Relaxed structures: amorphous SiO2/HfO2 with an oxide layer of 75% Ba and 25% Bi

Each slab has the added oxide between SiO2 below and HfO2 above. Learned potentials melted, quenched and relaxed it. DFT then relaxed only its middle, for up to 12 steps.

A slab (Ba6Bi2Hf24O105Si24), relaxed in r2SCAN:
161
Lattice="10.5 0 0 0 10.5 0 0 0 30" pbc="T T F"
O 7.487 4.775 5.36
O 4.785 4.361 5.469
O 6.222 2.207 5.632
O 2.153 3.563 5.829
O 9.976 4.324 5.793
O 9.567 6.902 5.825
Si 6.265 3.812 5.918
O 1.538 8.068 6.045
O 0.274 1.742 6.119
Si 8.825 5.439 6.123
O 9.984 9.557 6.214
O 6.051 10.086 6.192
O 8.296 1.01 6.286
Si 0.625 3.317 6.363
Si 3.409 4.463 6.352
O 2.889 5.972 6.374
O 4.306 8.141 6.449
Si 6.728 1.001 6.616
Si 10.488 8.053 6.563
Si 9.77 0.587 6.707
Si 2.859 7.511 6.814
Si 5.507 8.925 7.195
O 6.395 3.799 7.539
O 8.242 5.737 7.609
O 6.797 7.999 7.633
O 0.604 3.731 7.918
O 3.838 4.085 7.886
O 6.477 1.127 8.244
O 0.049 7.833 8.215
O 9.853 0.628 8.314
Si 7.15 6.618 8.426
O 2.609 7.785 8.397
Si 5.287 4.387 8.548
O 4.895 9.647 8.514
O 5.663 5.964 8.614
O 2.217 10.373 8.957
Si 0.704 0.399 9.311
Si 3.385 8.928 9.387
Si 0.704 3.457 9.508
Si 6.391 2.007 9.736
Si 0.637 8.168 9.743
O 5.557 3.429 9.808
O 7.71 6.981 9.892
O 0.717 1.887 9.972
O 2.054 4.097 10.086
Ba 7.751 9.851 10.097
O 9.989 4.29 10.233
O 10.486 9.665 10.161
O 7.872 2.013 10.29
O 4.484 8.264 10.48
O 2.071 8.436 10.486
O 10.394 7.016 10.588
O 5.529 1.056 10.778
Si 10.12 5.575 11.236
O 3.436 5.912 11.175
Si 2.407 4.749 11.529
Si 7.453 6.751 11.514
O 5.921 6.355 11.748
Si 4.418 7.123 11.696
O 8.642 5.675 11.959
O 0.929 5.249 12.163
O 7.761 8.18 12.152
Si 5.481 1.056 12.447
O 3.044 3.686 12.526
Ba 8.901 2.408 12.673
O 6.02 10.044 12.826
O 8.618 10.475 12.804
O 3.874 1.187 12.857
Ba 2.129 9.533 12.967
O 3.942 7.69 13.077
O 6.338 2.15 13.226
Si 7.506 9.416 13.297
O 1.321 1.794 13.421
Si 2.821 2.355 13.47
O 7.49 8.768 14.736
O 3.245 2.818 14.963
O 2.372 10.215 15.27
Bi 2.93 5.403 15.402
Ba 5.709 2.197 15.849
O 2.985 7.567 15.865
Ba 1.077 1.856 16.227
O 8.214 2.804 16.251
Ba 5.997 7.512 16.324
Si 2.779 9.101 16.349
O 4.587 5.032 16.638
Bi 9.746 7.213 16.623
O 1.36 4.837 16.658
O 8.287 5.737 16.658
O 4.25 9.584 16.991
O 1.508 9.157 17.403
O 8.584 8.707 17.505
Hf 8.263 3.991 17.704
O 6.273 3.461 18.239
O 10.197 3.338 18.279
O 6.481 0.821 18.503
O 10.262 6.309 18.522
O 2.967 3.529 18.552
O 2.887 0.905 18.689
Hf 1.281 4.698 18.713
Hf 4.695 4.819 18.678
O 6.259 6.155 18.657
O 10.025 0.46 18.794
O 2.936 6.097 18.751
Hf 4.687 10.202 18.868
Hf 8.067 9.951 18.974
O 6.171 8.859 19.189
Hf 1.411 9.981 19.202
O 3.323 8.948 19.598
O 8.245 3.192 19.819
Hf 6.471 2.263 20.034
Hf 9.965 2.113 20.077
Hf 2.981 2.292 20.232
O 8.43 8.423 20.212
O 1.162 3.245 20.284
O 4.77 3.396 20.283
Hf 6.598 7.173 20.266
O 0.961 8.361 20.256
Hf 9.898 7.064 20.356
Hf 2.803 7.205 20.361
O 8.14 0.792 20.627
O 4.728 0.857 20.607
O 1.258 0.818 20.733
O 1.173 5.869 20.675
O 8.196 5.959 20.706
O 4.689 6.35 20.701
O 2.946 4.247 22.315
O 6.448 4.244 22.313
O 9.943 4.246 22.312
O 2.95 9.497 22.319
O 6.444 9.496 22.312
O 9.945 9.495 22.315
O 2.946 1.525 22.511
O 6.444 1.524 22.512
O 9.945 1.522 22.509
O 2.946 6.775 22.509
O 6.446 6.773 22.507
O 9.946 6.774 22.509
Hf 1.195 0.412 22.8
Hf 4.694 0.41 22.801
Hf 8.193 0.411 22.797
Hf 1.195 5.662 22.797
Hf 4.696 5.661 22.795
Hf 8.195 5.661 22.796
Hf 2.945 2.998 23.899
Hf 6.445 2.998 23.9
Hf 9.944 2.999 23.897
Hf 2.947 8.246 23.901
Hf 6.446 8.247 23.897
Hf 9.946 8.247 23.9
O 1.195 1.853 24.324
O 4.693 1.851 24.326
O 8.195 1.852 24.322
O 1.192 4.294 24.27
O 4.697 4.293 24.271
O 8.195 4.295 24.273
O 1.197 7.102 24.324
O 4.697 7.1 24.322
O 8.196 7.102 24.321
O 1.194 9.543 24.275
O 4.699 9.542 24.277
O 8.193 9.544 24.272

A slab (Ba6Bi2Hf24O105Si24), relaxed in r2SCAN:
161
Lattice="10.5 0 0 0 10.5 0 0 0 30" pbc="T T F"
O 8.751 1.072 5.375
O 0.899 1.515 5.492
O 9.747 3.645 5.583
O 7.981 8.925 5.653
O 6.188 0.344 5.853
O 3.649 1.097 5.907
O 9.071 6.394 5.859
Si 9.928 2.061 5.963
Si 7.746 10.481 6.092
O 7.373 4.471 6.232
Si 8.949 4.845 6.364
Si 2.13 1.106 6.49
Si 8.864 7.868 6.534
O 10.311 8.581 6.613
Si 5.07 1.144 6.705
O 5.533 2.681 6.872
O 1.906 10.106 7.067
Si 6.373 3.944 7.382
O 9.815 1.931 7.592
O 2.064 2.247 7.624
O 8.029 0.079 7.698
O 5.334 5.141 7.723
Si 0.784 9.171 7.75
O 9.45 4.824 7.921
O 8.181 7.773 8.019
O 4.922 0.519 8.205
O 1.421 7.861 8.436
Si 9.256 0.728 8.531
O 7.304 3.575 8.676
O 10.433 10.126 8.762
O 3.167 4.187 8.872
Si 4.35 5.271 8.992
Si 2.384 2.801 9.087
O 3.718 6.763 9.071
Si 8.449 4.619 9.187
Si 4.042 0.208 9.551
Si 7.809 7.585 9.563
Si 2.582 7.791 9.579
O 3.094 9.364 9.57
O 7.759 5.971 9.74
O 6.382 8.303 9.757
O 3.213 1.59 9.857
O 1.027 2.977 9.878
O 8.834 1.292 9.954
O 5.099 5.227 10.44
O 9.288 4.151 10.469
O 8.765 8.155 10.754
O 5.047 10.366 10.777
O 1.878 7.19 10.932
Si 0.174 3.571 11.072
Si 5.694 8.912 11.102
O 4.575 7.803 11.504
Si 8.879 1.351 11.575
O 0.967 4.76 11.806
Si 4.878 6.167 11.795
O 7.448 1.943 11.984
O 10.136 2.358 12.02
O 9.214 10.382 12.146
Si 1.88 6.13 12.204
Si 8.469 8.93 12.211
O 6.831 9.166 12.226
O 3.436 5.624 12.397
O 6.108 6.178 12.764
Ba 8.558 5.479 12.874
Si 6.691 2.159 13.435
O 8.881 8.055 13.456
O 5.148 1.643 13.619
O 1.303 6.626 13.58
O 6.903 3.721 13.812
Ba 2.608 0.657 14.001
O 7.408 1.253 14.551
Ba 6.507 7.586 15.102
O 4.415 9.574 15.379
O 0.703 1.521 15.499
Ba 3.345 4.952 15.478
O 8.714 5.599 15.452
Hf 5.68 0.743 15.559
Ba 0.036 7.562 15.609
O 3.731 1.714 15.983
Bi 7.242 4.099 15.985
O 5.671 5.337 16.078
O 1.69 9.675 16.234
O 7.056 9.83 16.227
Si 0.669 0.383 16.611
O 9.633 10.376 16.843
O 2.561 7.128 16.924
O 6.145 1.9 17.03
Hf 3.603 8.92 17.107
O 2.096 3.719 17.24
Si 8.19 9.78 17.339
Ba 10.088 3.241 17.445
O 5.268 7.89 17.419
O 8.538 8.226 17.681
Hf 2.978 2.083 17.755
O 1.148 1.037 18.063
O 4.02 0.075 18.37
O 7.662 0.163 18.634
O 7.601 3.388 18.621
O 0.397 5.518 18.766
O 4.437 2.825 18.883
O 4.09 5.604 18.899
Hf 2.211 6.656 18.891
O 0.704 8.055 18.94
Hf 6.282 1.992 19
O 7.547 6.059 18.973
Hf 5.685 6.909 19.116
Hf 9.418 7.066 19.205
O 3.408 8.247 19.384
O 5.958 8.6 20.19
Bi 0.498 10.118 20.194
O 2.301 3.343 20.267
O 9.515 3.408 20.275
Hf 4.169 9.882 20.303
Hf 4.176 4.245 20.422
Hf 7.735 4.47 20.37
O 9.062 8.527 20.45
Hf 0.667 4.404 20.548
Hf 7.609 9.828 20.527
O 5.85 0.63 20.716
O 6.047 3.315 20.657
O 2.477 0.363 20.86
O 9.173 0.649 20.936
O 5.742 5.827 20.904
O 2.234 5.925 20.859
O 9.357 5.891 20.915
O 0.587 4.684 22.548
O 4.078 4.677 22.545
O 7.58 4.678 22.543
O 0.579 9.934 22.543
O 4.08 9.929 22.541
O 7.584 9.927 22.541
O 0.582 1.962 22.734
O 4.081 1.955 22.738
O 7.583 1.954 22.737
O 0.583 7.21 22.737
O 4.081 7.204 22.74
O 7.583 7.204 22.738
Hf 2.329 0.843 23.023
Hf 5.831 0.841 23.025
Hf 9.333 0.842 23.027
Hf 2.331 6.091 23.032
Hf 5.831 6.09 23.029
Hf 9.334 6.093 23.027
Hf 0.583 3.428 24.129
Hf 4.081 3.426 24.129
Hf 7.582 3.426 24.127
Hf 0.583 8.68 24.127
Hf 4.083 8.677 24.125
Hf 7.584 8.677 24.126
O 2.332 4.721 24.508
O 5.83 4.719 24.501
O 9.329 4.72 24.499
O 2.33 9.972 24.496
O 5.831 9.97 24.498
O 9.33 9.97 24.502
O 2.33 2.278 24.552
O 5.832 2.278 24.551
O 9.334 2.278 24.555
O 2.332 7.531 24.555
O 5.832 7.529 24.552
O 9.334 7.529 24.554

A slab (Ba6Bi2Hf24O105Si24), relaxed in r2SCAN:
161
Lattice="10.5 0 0 0 10.5 0 0 0 31" pbc="T T F"
O 8.5 3.417 5.49
O 6.526 1.433 6.009
Si 7.221 2.867 6.41
O 3.839 0.305 6.578
O 5.876 3.805 6.623
Si 9.366 3.855 6.88
Si 5.399 0.698 6.975
O 9.153 5.465 7.032
O 0.466 3.497 7.1
O 6.089 9.77 7.243
O 1.533 9.385 7.429
Si 2.679 0.043 7.726
O 3.312 3.668 7.723
O 8.234 2.994 7.762
O 7.688 7.738 7.82
Si 4.943 3.433 7.933
O 1.906 1.447 7.958
Si 1.785 3.06 8.025
O 5.182 1.82 8.165
Si 8.811 6.591 8.153
O 10.291 7.312 8.345
Si 6.584 8.789 8.41
Si 1.046 8.331 8.608
O 5.242 8.067 9.033
O 5.672 4.279 9.113
O 2.461 7.602 9.052
O 3.459 9.999 9.072
O 8.081 5.749 9.35
O 1.367 3.552 9.521
O 7.314 9.8 9.459
Si 3.756 8.474 9.604
O 0.505 9.265 9.822
Si 6.929 4.794 10.037
O 7.669 3.504 10.642
O 8.479 1.046 11.027
Si 7.785 10.089 10.962
Si 1.745 3.627 11.075
O 3.962 8.501 11.161
O 3.199 2.937 11.3
O 6.284 5.624 11.288
Si 10.477 8.905 11.329
O 8.848 8.913 11.354
O 1.783 5.182 11.586
Si 7.741 2.317 11.725
O 0.343 7.376 11.746
O 0.557 2.893 11.919
O 6.628 9.963 12.074
O 6.324 1.87 12.297
Si 0.757 6.028 12.516
O 0.452 9.951 12.453
Si 4.113 8.298 12.735
Si 3.879 2.836 12.784
O 9.957 5.098 12.817
Si 5.683 5.507 12.791
O 8.611 2.857 12.988
O 4.847 4.128 13.011
O 4.718 6.809 13.027
Si 10.069 3.491 13.066
Si 5.737 0.489 13.183
O 4.246 1.327 13.226
O 2.589 8.38 13.213
O 4.886 9.435 13.542
O 2.635 3.208 13.784
O 6.801 5.63 13.95
O 1.363 6.311 14.008
Ba 7.633 8.432 14.121
Si 0.236 10.188 14.069
O 1.392 0.802 14.475
O 0.18 3.155 14.543
Si 1.915 7.773 14.53
O 9.271 10.496 14.535
O 6.382 0.5 14.663
Si 1.622 2.394 14.761
O 0.676 8.783 14.849
Bi 7.324 4.6 15.799
O 2.875 7.624 15.774
Ba 3.512 4.986 15.966
Ba 3.817 0.054 16.17
O 2.234 2.549 16.213
O 5.669 3.629 16.364
O 7.339 8.927 16.538
Bi 7.46 0.476 16.77
O 6.534 6.183 16.963
O 9.37 6.856 17.203
Ba 0.353 1.744 17.764
Ba 1.153 7.758 17.801
Hf 7.755 7.461 17.89
O 5.701 0.083 17.971
O 2.181 10.388 18.239
O 8.972 0.018 18.307
O 2.679 5.598 18.318
Ba 5.617 4.63 19.116
O 7.74 6.208 19.624
O 7.378 8.701 19.712
O 3.475 3.466 19.833
O 7.847 3.453 19.785
O 0.336 3.59 19.833
O 3.884 8.719 19.846
O 0.284 6.16 19.894
Hf 5.606 9.993 19.869
O 0.391 0.858 20.043
Hf 2 4.876 19.986
O 0.386 8.883 20.037
Hf 2.204 10.223 20.225
Hf 9.186 4.948 20.323
Hf 9.122 10.233 20.294
O 4.177 0.761 20.446
O 7.092 0.705 20.506
O 5.561 6.423 21.228
O 2.358 6.405 21.291
Hf 7.343 7.451 21.402
Hf 0.412 2.288 21.509
Hf 3.737 2.432 21.484
Hf 7.511 2.399 21.46
Hf 0.403 7.516 21.476
Hf 3.977 7.606 21.516
O 2.111 1.177 21.73
O 9.18 1.19 21.752
O 5.644 3.23 21.822
O 9.091 6.358 21.794
O 2.151 8.882 21.943
O 5.697 8.94 21.886
O 9.07 8.867 21.885
O 2.049 3.719 21.959
O 9.185 3.71 21.976
O 0.388 2.497 23.603
O 3.885 2.489 23.605
O 7.382 2.493 23.607
O 0.386 7.746 23.604
O 3.887 7.741 23.596
O 7.387 7.744 23.6
O 0.385 5.024 23.801
O 3.886 5.015 23.792
O 7.388 5.019 23.795
O 0.388 10.273 23.79
O 3.888 10.268 23.798
O 7.389 10.272 23.793
Hf 2.134 3.904 24.087
Hf 5.636 3.9 24.086
Hf 9.137 3.907 24.088
Hf 2.137 9.155 24.082
Hf 5.638 9.154 24.082
Hf 9.138 9.156 24.083
Hf 0.388 1.24 25.185
Hf 3.887 1.238 25.189
Hf 7.388 1.238 25.188
Hf 0.387 6.494 25.189
Hf 3.888 6.488 25.18
Hf 7.388 6.491 25.183
O 2.136 0.09 25.611
O 5.64 0.091 25.61
O 9.138 0.09 25.611
O 2.133 2.532 25.561
O 5.633 2.533 25.565
O 9.139 2.532 25.558
O 2.139 5.342 25.612
O 5.637 5.342 25.606
O 9.135 5.343 25.617
O 2.139 7.783 25.555
O 5.636 7.783 25.554
O 9.136 7.785 25.556

A slab (Ba6Bi2Hf24O105Si24), relaxed in r2SCAN:
161
Lattice="10.5 0 0 0 10.5 0 0 0 30" pbc="T T F"
O 1.021 2.878 5.448
O 8.848 3.365 5.428
O 9.662 0.844 5.578
O 3.728 3.622 5.613
O 1.872 5.429 5.635
O 8.934 8.699 5.575
O 8.555 5.945 5.657
O 5.6 1.878 5.916
O 6.349 4.383 5.909
Si 10.038 2.383 5.968
Si 2.183 3.877 6.043
Si 7.954 4.515 6.174
O 3.03 7.819 6.262
Si 8.817 10.15 6.31
Si 5.149 3.364 6.361
Si 9.135 7.288 6.377
O 4.617 9.996 6.43
O 7.244 10.468 6.427
Si 1.817 6.752 6.59
O 0.26 7.228 6.554
Si 5.798 0.552 6.806
Si 4.233 8.568 7.097
O 5.679 7.827 7.292
O 10.024 2.492 7.595
O 2.139 3.711 7.664
O 8.223 7.359 7.735
O 8.171 4.303 7.789
O 9.385 9.998 7.811
O 4.959 3.397 7.989
O 2.187 6.271 8.101
O 5.723 0.973 8.388
Si 9.48 3.697 8.537
Si 6.803 7.678 8.461
O 0.044 4.913 8.64
O 3.749 8.803 8.611
O 1.15 9.013 8.608
Si 1.66 4.864 8.696
Si 10.202 9.527 9.092
Si 5.397 2.339 9.176
O 6.183 6.43 9.328
O 7.1 8.907 9.519
Si 2.481 8.783 9.6
O 9.562 8.234 9.922
O 9.133 3.308 10.049
O 6.704 2.683 10.131
O 9.46 0.055 10.185
O 4.182 2.089 10.216
O 1.991 4.652 10.221
O 2.664 7.401 10.452
Si 8.372 9.2 10.568
O 4.698 4.494 10.701
Si 5.789 5.696 10.709
O 2.414 9.911 10.774
Si 7.803 3.555 10.972
O 7.213 5.051 11.201
Si 4.26 3.096 11.511
O 5.034 6.769 11.684
Si 1.818 4.576 11.812
Si 3.439 7.057 11.839
O 2.7 3.24 12.118
O 8.021 9.294 12.085
Ba 0.241 1.226 12.2
O 0.309 4.379 12.322
O 8.442 3.12 12.423
Si 2.257 9.577 12.431
O 2.583 5.833 12.501
O 5.187 2.705 12.699
O 0.735 9.172 12.682
O 3.326 8.358 12.79
O 2.65 0.368 13.274
Si 9.618 3.901 13.447
Ba 6.859 0.912 13.554
Ba 9.449 7.699 13.926
O 10.238 2.679 14.267
O 9.077 5.121 14.271
Ba 3.191 2.597 14.86
O 6.365 9.249 14.964
O 5.499 1.701 15.439
Ba 3.863 9.365 15.35
O 8.914 9.861 15.357
Si 7.511 9.359 16.08
O 0.66 7.963 16.413
O 3.435 7.253 16.541
O 3.24 0.887 16.798
O 3.615 4.17 16.813
O 7.847 7.922 16.75
Bi 0.202 9.977 16.782
Bi 4.904 5.821 16.908
Ba 9.511 3.978 16.974
O 7.132 0.018 17.177
Hf 5.341 1.246 17.31
Hf 1.899 7.214 17.893
O 1.23 5.345 17.994
O 1.776 9.376 18.413
O 4.667 10.074 18.41
O 9.455 1.92 18.544
O 6.722 2.185 18.472
O 1.588 2.313 18.544
O 9.532 9.438 18.501
O 9.213 5.9 18.582
O 3.744 5.92 18.741
Hf 8.078 7.531 18.729
O 4.194 2.361 18.755
Hf 2.739 3.992 18.812
O 6.329 6.578 18.765
Hf 2.801 0.645 18.896
Hf 7.973 0.591 19.122
O 7.143 9.126 19.544
O 1.195 7.398 19.857
Hf 0.122 2.32 20.163
Hf 10.444 5.672 20.17
Hf 0.261 9.256 20.213
O 1.265 0.52 20.322
Hf 5.598 2.602 20.266
O 1.299 4.128 20.268
O 6.482 4.314 20.314
Hf 5.171 5.827 20.265
Hf 5.333 9.531 20.27
O 6.542 0.797 20.563
O 3.948 4.116 20.615
O 9.246 7.622 20.61
O 3.918 0.533 20.683
O 9.291 0.524 20.7
O 9.352 3.999 20.685
O 4.415 7.727 20.695
O 5.203 2.367 22.344
O 10.45 2.364 22.325
O 5.201 5.865 22.344
O 10.45 5.859 22.329
O 5.203 9.361 22.343
O 10.451 9.364 22.327
O 2.675 2.363 22.532
O 7.922 2.36 22.528
O 2.676 5.859 22.534
O 7.921 5.861 22.522
O 2.677 9.364 22.533
O 7.922 9.36 22.519
Hf 3.791 0.614 22.826
Hf 9.039 0.61 22.806
Hf 3.793 4.111 22.83
Hf 9.039 4.111 22.807
Hf 3.794 7.612 22.827
Hf 9.041 7.611 22.806
Hf 1.198 2.361 23.915
Hf 6.458 2.359 23.926
Hf 1.202 5.858 23.917
Hf 6.458 5.86 23.923
Hf 1.202 9.362 23.914
Hf 6.46 9.358 23.922
O 2.347 0.611 24.347
O 5.162 0.614 24.298
O 7.606 0.605 24.34
O 10.406 0.616 24.28
O 5.164 4.115 24.303
O 7.606 4.112 24.34
O 10.408 4.11 24.282
O 2.349 7.611 24.343
O 5.162 7.612 24.303
O 7.607 7.611 24.337
O 10.409 7.612 24.281
O 2.35 4.108 24.351

A slab (Ba6Bi2Hf24O105Si24), relaxed in r2SCAN:
161
Lattice="10.5 0 0 0 10.5 0 0 0 30" pbc="T T F"
O 0.058 4.29 5.381
O 0.013 8.662 5.373
O 9.067 2.102 5.489
O 8.322 10.027 5.452
O 1.52 6.485 5.624
O 8.272 7.332 5.647
O 2.605 4.09 5.746
O 2.578 8.879 5.713
O 6.614 1.457 5.771
O 8.034 4.657 5.843
Si 9.26 3.594 6.05
Si 9.034 8.709 6.022
Si 8.101 0.973 6.125
Si 1.323 4.971 6.12
Si 1.286 8.006 6.101
O 4.821 10.1 6.136
O 4.25 2.17 6.23
O 4.728 7.453 6.267
Si 5.319 1.043 6.626
O 4.949 4.838 6.569
Si 3.943 8.838 6.563
Si 3.852 3.66 6.658
Si 8.076 6.075 6.65
Si 5.199 6.271 7.273
O 6.773 6.34 7.534
O 9.126 8.83 7.647
O 8.233 0.871 7.748
O 9.481 3.463 7.667
O 1.112 4.947 7.749
O 9.29 6.03 7.732
O 1.049 8.034 7.714
O 3.565 8.89 8.142
O 5.707 0.946 8.216
O 3.523 3.583 8.218
Si 10.117 4.784 8.371
Si 10.39 8.672 8.649
O 4.507 6.543 8.72
Si 7.152 0.854 8.967
O 1.491 1.993 8.995
O 0.379 10.138 9.157
Si 2.773 2.883 9.415
Si 3.971 7.928 9.377
O 10.213 4.785 9.927
O 7.327 10.03 9.871
Si 0.634 0.986 9.981
O 7.336 2.081 10.031
O 9.984 7.844 9.979
O 5.224 8.567 10.132
O 3.749 1.904 10.301
O 2.362 4.105 10.371
O 2.829 7.591 10.443
O 9.801 1.658 10.552
Si 6.583 9.001 10.864
O 7.533 7.691 11.005
O 1.592 0.765 11.301
Si 8.411 2.099 11.318
Si 9.178 7.758 11.419
Si 9.851 4.759 11.476
O 8.61 3.745 11.635
Si 3.039 1.417 11.685
Ba 6.152 5.244 11.668
Si 2.297 4.247 11.976
O 9.328 6.192 11.96
Si 2.777 7.249 12.062
O 3.14 5.613 12.242
O 0.69 4.346 12.321
O 6.131 9.539 12.327
O 3.802 0.278 12.47
O 9.352 8.831 12.535
O 2.841 2.807 12.554
O 7.994 1.478 12.679
O 1.386 7.541 12.688
O 4.016 8.095 12.725
Si 4.677 9.547 13.102
O 5.774 5.063 13.83
Ba 0.894 9.704 14.077
Ba 0.508 5.932 14.614
O 4.821 9.825 14.645
Ba 7.632 8.762 14.838
O 2.906 4.426 14.965
Ba 8.134 2.391 15.229
O 9.446 0.184 15.481
O 8.637 6.469 15.528
Bi 4.745 5.316 15.608
Bi 2.111 2.539 15.67
O 0.047 3.345 15.726
O 3.121 7.97 15.994
O 0.343 8.112 16.026
O 5.687 3.559 16.37
O 1.734 0.013 16.659
Hf 4.038 9.672 16.667
O 8.454 8.772 17.151
O 5.848 9.149 17.159
Hf 10.207 10.088 17.214
O 0.717 5.787 17.267
Hf 9.376 6.942 17.268
O 4.321 1.129 17.365
Hf 2.003 7.465 17.544
O 2.09 3.234 17.599
Hf 0.132 3.829 17.733
O 10.232 1.519 18.043
Hf 5.561 2.527 18.008
O 8.921 5.024 18.03
O 7.408 1.899 18.2
O 3.19 6.035 18.305
O 0.334 8.35 18.43
O 3.274 8.979 18.501
Hf 7.033 8.809 18.767
Ba 2.378 1.253 19.192
O 8.487 7.271 19.284
O 8.847 10.088 19.252
O 5.746 7.373 19.399
O 4.745 3.514 19.477
Hf 8.791 1.675 19.607
O 9.945 3.42 19.62
Hf 3.58 5.123 19.996
Hf 8.932 5.2 20.131
O 5.972 9.979 20.075
Hf 4.299 8.439 20.19
Hf 9.968 8.564 20.294
O 0.896 9.948 20.399
O 2.128 3.928 20.497
O 7.441 3.741 20.599
O 0.168 6.711 20.596
O 3.111 6.935 20.931
O 8.073 1.073 21.442
O 0.159 1.588 21.62
O 3.343 9.624 21.626
O 10.256 4.705 21.81
O 8.124 5.889 21.835
O 8.297 8.72 21.891
O 4.708 5.103 21.951
O 5.612 8.477 22.033
Hf 1.215 3.272 22.197
Hf 6.199 3.585 22.218
Hf 1.501 10.427 22.232
Hf 6.641 10.323 22.3
O 5.505 1.663 22.373
Hf 1.107 6.534 22.454
O 0.649 8.502 22.569
O 2.528 1.823 22.724
Hf 6.779 7.006 22.98
Hf 9.199 1.508 23.143
O 2.143 4.729 23.203
O 7.832 3.003 23.264
Hf 8.988 4.816 23.36
Hf 3.987 8.643 23.436
Hf 9.372 8.787 23.601
O 6.71 5.079 23.666
O 2.691 7.056 23.662
O 0.02 0.058 23.753
Hf 4.114 1.413 23.806
O 10.295 3.196 23.785
Hf 3.997 5.316 23.766
O 10.071 6.476 23.846
O 8.021 10.464 23.808
O 5.305 10.224 23.926
O 2.792 10.205 23.965
O 5.076 7.029 24.199
O 4.445 3.363 24.28
O 7.838 7.764 24.373

A slab (Ba6Bi2Hf24O105Si24), relaxed in r2SCAN:
161
Lattice="10.5 0 0 0 10.5 0 0 0 29" pbc="T T F"
O 4.976 3.59 5.019
O 7.311 4.863 5.071
O 5.118 6.359 5.079
O 6.064 8.851 5.131
O 5.819 0.955 5.22
O 8.697 2.614 5.325
O 8.28 0.032 5.352
O 0.345 1.408 5.398
O 3.318 1.573 5.497
Si 5.746 4.946 5.535
O 3.46 8.271 5.734
Si 4.845 2.131 5.771
O 9.864 5.05 5.828
Si 5.002 7.804 5.809
Si 6.719 10.214 5.756
Si 9.296 1.217 5.901
Si 8.514 4.124 5.883
Si 1.825 1.175 6.075
O 1.703 10.051 6.081
O 1.164 7.209 6.286
Si 2.095 8.552 6.561
Si 0.31 5.913 6.86
O 5.679 4.941 7.168
O 5.481 2.404 7.281
O 1.847 2.175 7.363
O 7.958 3.794 7.379
O 5.318 7.782 7.409
O 6.62 9.999 7.393
O 9.252 0.925 7.531
O 1.253 4.799 7.592
Si 6.4 3.652 7.852
O 9.771 6.56 7.885
O 2.117 8.838 8.159
Si 1.799 3.466 8.342
Si 5.643 9.071 8.342
O 8.858 8.914 8.56
O 3.404 3.883 8.696
O 4.357 10.012 8.66
Si 8.584 0.116 8.787
Si 9.37 7.478 9.127
O 7.199 0.852 9.435
O 6.472 3.443 9.428
Si 2.985 9.456 9.381
O 6.384 8.561 9.684
O 1.641 2.957 9.895
O 9.675 0.242 10.01
O 8.48 6.487 10.035
O 2.107 0.067 10.185
O 4.535 1.937 10.194
Si 6.195 2.009 10.157
Si 3.374 3.193 10.203
O 10.462 8.082 10.199
O 3.448 8.408 10.553
Si 9.812 9.412 10.909
Si 6.769 8.517 11.263
O 8.283 9.158 11.519
O 3.481 3.961 11.581
Si 8.284 6.11 11.631
O 6.718 2.154 11.674
Si 1.73 0.14 11.775
O 7.797 4.579 11.76
O 6.89 7.023 11.895
O 5.54 9.264 12.023
Si 3.963 8.749 12.095
O 0.41 9.688 12.077
O 9.276 2.39 12.22
O 1.36 1.569 12.378
Si 7.824 3.083 12.444
O 9.474 6.495 12.612
O 3.039 10.059 12.574
Ba 1.72 5.622 12.656
O 3.755 7.567 13.112
Si 0.028 2.177 13.26
O 0.558 3.568 13.822
O 7.391 3.277 13.961
Ba 3.407 2.506 14.081
Ba 5.615 5.72 14.104
O 10.143 1.035 14.337
Ba 9.412 8.856 14.309
O 3.056 4.999 14.716
O 7.391 7.407 15.096
Ba 9.19 4.847 15.652
Ba 3.368 8.908 15.743
O 4.913 1.444 15.879
O 2.43 1.207 16.073
Bi 6.813 2.233 16.102
O 0.781 9.298 16.055
O 6.333 4.282 16.152
O 1.021 6.694 16.323
Bi 0.439 0.898 16.559
Hf 2.301 5.115 16.551
O 0.766 3.752 16.819
Hf 7.255 7.982 16.965
O 5.716 9.216 17.038
O 8.827 9.299 17.19
O 3.637 3.671 17.255
O 3.815 6.276 17.417
O 9.071 6.707 17.575
Hf 3.776 1.744 17.659
Hf 0.191 8.056 17.673
O 8.941 3.02 17.848
O 6.532 6.38 17.905
O 3.454 10.08 17.917
Hf 5.406 4.692 18.048
O 5.87 2.608 18.145
O 0.347 10.057 18.562
O 1.812 1.749 18.751
Hf 0.437 3.468 18.752
O 1.658 5.11 18.811
O 1.831 8.111 18.908
O 7.085 0.587 19.038
Hf 5.46 9.706 18.975
O 7.173 8.469 19.194
Hf 8.777 9.933 19.241
Hf 7.717 2.599 19.349
Hf 8.121 6.271 19.327
Hf 3.056 6.489 19.313
O 7.023 4.525 19.427
Hf 2.215 10.186 19.421
O 4.298 0.901 19.677
O 9.616 8.064 19.736
O 9.448 1.367 19.817
O 9.616 4.732 19.769
O 4.354 4.962 19.758
O 4.338 8.216 19.797
O 8.285 2.949 21.403
O 3.034 2.954 21.404
O 3.036 6.446 21.399
O 8.284 6.451 21.399
O 3.034 9.963 21.396
O 8.282 9.962 21.395
O 5.56 2.948 21.593
O 0.309 2.952 21.602
O 0.306 6.449 21.596
O 5.558 6.444 21.599
O 5.556 9.948 21.596
O 0.307 9.953 21.592
Hf 4.441 1.199 21.885
Hf 9.691 1.202 21.887
Hf 4.441 4.695 21.89
Hf 9.693 4.698 21.89
Hf 4.447 8.197 21.886
Hf 9.694 8.201 21.883
Hf 1.778 2.95 22.99
Hf 7.024 2.946 22.985
Hf 1.779 6.449 22.981
Hf 7.029 6.445 22.984
Hf 1.778 9.953 22.98
Hf 7.029 9.95 22.981
O 0.625 1.199 23.414
O 3.067 1.202 23.358
O 5.874 1.199 23.41
O 8.316 1.198 23.36
O 0.628 4.703 23.416
O 3.069 4.7 23.362
O 5.877 4.694 23.415
O 8.316 4.7 23.358
O 0.632 8.201 23.404
O 3.071 8.202 23.351
O 5.882 8.197 23.411
O 8.321 8.203 23.352
